Relaxed structures: Fm-3m NdTe(100) on R3m MoS2(0001)

5 cells of NdTe(100) on 12 of MoS2(0001), with [001] along [1-210]; the film is strained by +4.2% and +0.3% in the plane and −0.4% along its normal. The learned potential PET-MAD placed the film on the substrate, for up to three pairs of terminations. DFT then relaxed up to 6 Å on each side of the interface, with the rest of the substrate held and the rest of the film rigid, and the same atoms of each slab alone.

The interface (48 Mo, 20 Nd, 96 S and 20 Te atoms), relaxed in r2SCAN+rVV10:
184
Lattice="6.3551 0 0 -3.1776 16.5111 0 0 0 48" pbc="T T F"
S 1.587 0.926 6.703
S 4.764 0.926 6.703
S -0.002 3.678 6.703
S 3.175 3.678 6.703
S 1.587 6.43 6.703
S 4.764 6.43 6.703
S -0.002 9.182 6.703
S 3.175 9.182 6.703
S -1.591 11.934 6.703
S 1.587 11.934 6.703
S -0.002 14.686 6.703
S 3.175 14.686 6.703
Mo 3.175 0.009 8.258
Mo 6.353 0.009 8.258
Mo 1.586 2.76 8.258
Mo 4.764 2.76 8.258
Mo -0.002 5.512 8.258
Mo 3.175 5.512 8.258
Mo 1.586 8.264 8.258
Mo 4.764 8.264 8.258
Mo -0.002 11.016 8.258
Mo 3.175 11.016 8.258
Mo -1.591 13.768 8.258
Mo 1.586 13.768 8.258
S 1.587 0.927 9.812
S 4.764 0.927 9.812
S -0.002 3.679 9.812
S 3.176 3.679 9.812
S 1.587 6.431 9.812
S 4.764 6.431 9.812
S -0.002 9.183 9.812
S 3.176 9.183 9.812
S -1.591 11.935 9.812
S 1.587 11.935 9.812
S -0.002 14.687 9.812
S 3.176 14.687 9.812
S 0 0 12.847
S 3.178 0 12.847
S 1.589 2.752 12.847
S 4.766 2.752 12.847
S 0 5.504 12.847
S 3.178 5.504 12.847
S -1.589 8.255 12.847
S 1.589 8.255 12.847
S 0 11.007 12.847
S 3.178 11.007 12.847
S -1.589 13.759 12.847
S 1.589 13.759 12.847
Mo 0 1.835 14.401
Mo 3.178 1.835 14.401
Mo 1.589 4.586 14.401
Mo 4.766 4.586 14.401
Mo 0 7.338 14.401
Mo 3.178 7.338 14.401
Mo -1.589 10.09 14.401
Mo 1.589 10.09 14.401
Mo 0 12.842 14.401
Mo 3.178 12.842 14.401
Mo -1.589 15.594 14.401
Mo 1.589 15.594 14.401
S 0 0 15.956
S 3.178 0 15.956
S 1.589 2.752 15.956
S 4.766 2.752 15.956
S 0 5.504 15.956
S 3.178 5.504 15.956
S -1.589 8.255 15.956
S 1.589 8.255 15.956
S 0 11.007 15.956
S 3.178 11.007 15.956
S -1.589 13.759 15.956
S 1.589 13.759 15.956
S 0 1.835 19.049
S 3.178 1.835 19.049
S 1.589 4.586 19.049
S 4.766 4.586 19.049
S 0 7.338 19.049
S 3.178 7.338 19.049
S -1.589 10.09 19.049
S 1.589 10.09 19.049
S 0 12.842 19.049
S 3.178 12.842 19.049
S -1.589 15.594 19.049
S 1.589 15.594 19.049
Mo 1.589 0.917 20.603
Mo 4.766 0.917 20.603
Mo 0 3.669 20.603
Mo 3.178 3.669 20.603
Mo 1.589 6.421 20.603
Mo 4.766 6.421 20.603
Mo 0 9.173 20.603
Mo 3.178 9.173 20.603
Mo -1.589 11.925 20.603
Mo 1.589 11.925 20.603
Mo 0 14.677 20.603
Mo 3.178 14.677 20.603
S 0 1.835 22.159
S 3.178 1.835 22.159
S 1.589 4.586 22.159
S 4.766 4.586 22.159
S 0 7.338 22.159
S 3.178 7.338 22.159
S -1.589 10.09 22.159
S 1.589 10.09 22.159
S 0 12.842 22.159
S 3.178 12.842 22.159
S -1.589 15.594 22.159
S 1.589 15.594 22.159
S 1.6 6.4 25.124
S 1.6 0.883 25.249
S -0.004 3.633 25.181
S 3.203 3.634 25.181
S 4.777 6.46 25.172
S -0.001 9.187 25.155
S 3.202 9.188 25.156
S 1.6 11.961 25.246
S 4.778 0.869 25.326
S -1.577 11.995 25.256
S 0.029 14.661 25.315
S 3.17 14.662 25.31
Mo 1.6 2.77 26.742
Mo 0.01 5.494 26.694
Mo 3.19 5.494 26.694
Mo -1.577 8.301 26.737
Mo 1.6 8.252 26.68
Mo 4.777 2.786 26.793
Mo 0.02 10.969 26.754
Mo 3.18 10.972 26.754
Mo 1.605 13.743 26.892
Mo -1.582 13.82 26.853
Mo -3.108 16.476 26.861
Mo -0.047 16.48 26.862
S 1.6 6.416 28.181
S 0.039 3.721 28.316
S 3.16 3.721 28.317
S 4.778 6.44 28.317
S 0.076 9.147 28.323
S 3.125 9.148 28.322
S -1.577 11.903 28.335
S 4.778 0.919 28.386
S 1.6 1.037 28.404
S 1.6 11.799 28.35
S 0.048 14.674 28.525
S 3.15 14.677 28.531
Nd 1.602 3.053 30.701
Nd -1.573 13.309 30.785
Nd 1.605 9.827 30.879
Nd 1.61 16.33 31.107
Nd 4.783 6.483 31.341
Te 1.606 6.476 31.424
Te -1.574 9.858 31.441
Te 4.781 3.144 31.46
Te 1.605 13.082 31.503
Te -1.568 16.419 31.53
Te 1.607 3.175 34.398
Te 1.604 9.78 34.392
Te -1.573 13.094 34.411
Nd 1.608 6.47 34.546
Te 4.785 6.499 34.542
Te 1.607 16.398 34.456
Nd 4.785 3.215 34.576
Nd -1.573 9.803 34.569
Nd 1.605 13.079 34.607
Nd -1.57 16.375 34.623
Te 4.783 3.188 37.641
Te 1.606 6.49 37.641
Te -1.572 9.792 37.641
Te 1.606 13.094 37.641
Te -1.572 16.396 37.641
Nd 1.605 3.188 37.794
Nd 4.782 6.49 37.794
Nd 1.605 9.792 37.794
Nd -1.573 13.094 37.794
Nd 1.605 16.396 37.794
Nd 4.78 3.191 40.715
Nd 1.602 6.493 40.715
Nd -1.575 9.796 40.715
Nd 1.603 13.098 40.715
Nd -1.575 16.4 40.715
Te 1.604 3.191 41.133
Te 4.781 6.493 41.133
Te 1.604 9.795 41.133
Te -1.574 13.097 41.133
Te 1.604 16.4 41.133

The strained slab of Fm-3m NdTe(100) alone (20 Nd and 20 Te atoms), relaxed in r2SCAN+rVV10:
40
Lattice="6.3551 0 0 -3.1776 16.5111 0 0 0 24" pbc="T T F"
Te 4.783 3.199 7.057
Te 1.606 6.501 7.057
Te -1.572 9.803 7.057
Te 1.606 13.105 7.057
Te -1.572 16.407 7.057
Nd 1.606 3.199 7.519
Nd 4.783 6.501 7.519
Nd 1.606 9.803 7.519
Nd -1.572 13.105 7.519
Nd 1.606 16.408 7.519
Nd 4.784 3.199 10.284
Nd 1.606 6.502 10.284
Nd -1.571 9.804 10.284
Nd 1.606 13.106 10.284
Nd -1.571 16.408 10.284
Te 1.606 3.199 10.554
Te 4.784 6.502 10.554
Te 1.606 9.804 10.554
Te -1.571 13.106 10.554
Te 1.606 16.408 10.554
Te 4.782 3.202 13.542
Te 1.605 6.504 13.542
Te -1.573 9.807 13.542
Te 1.605 13.109 13.542
Te -1.573 16.411 13.542
Nd 1.604 3.202 13.696
Nd 4.781 6.505 13.696
Nd 1.604 9.807 13.696
Nd -1.574 13.109 13.696
Nd 1.604 16.411 13.696
Nd 4.779 3.206 16.616
Nd 1.602 6.508 16.616
Nd -1.576 9.81 16.616
Nd 1.602 13.113 16.616
Nd -1.576 16.415 16.616
Te 1.603 3.205 17.034
Te 4.78 6.508 17.034
Te 1.603 9.81 17.034
Te -1.575 13.112 17.034
Te 1.603 16.414 17.034
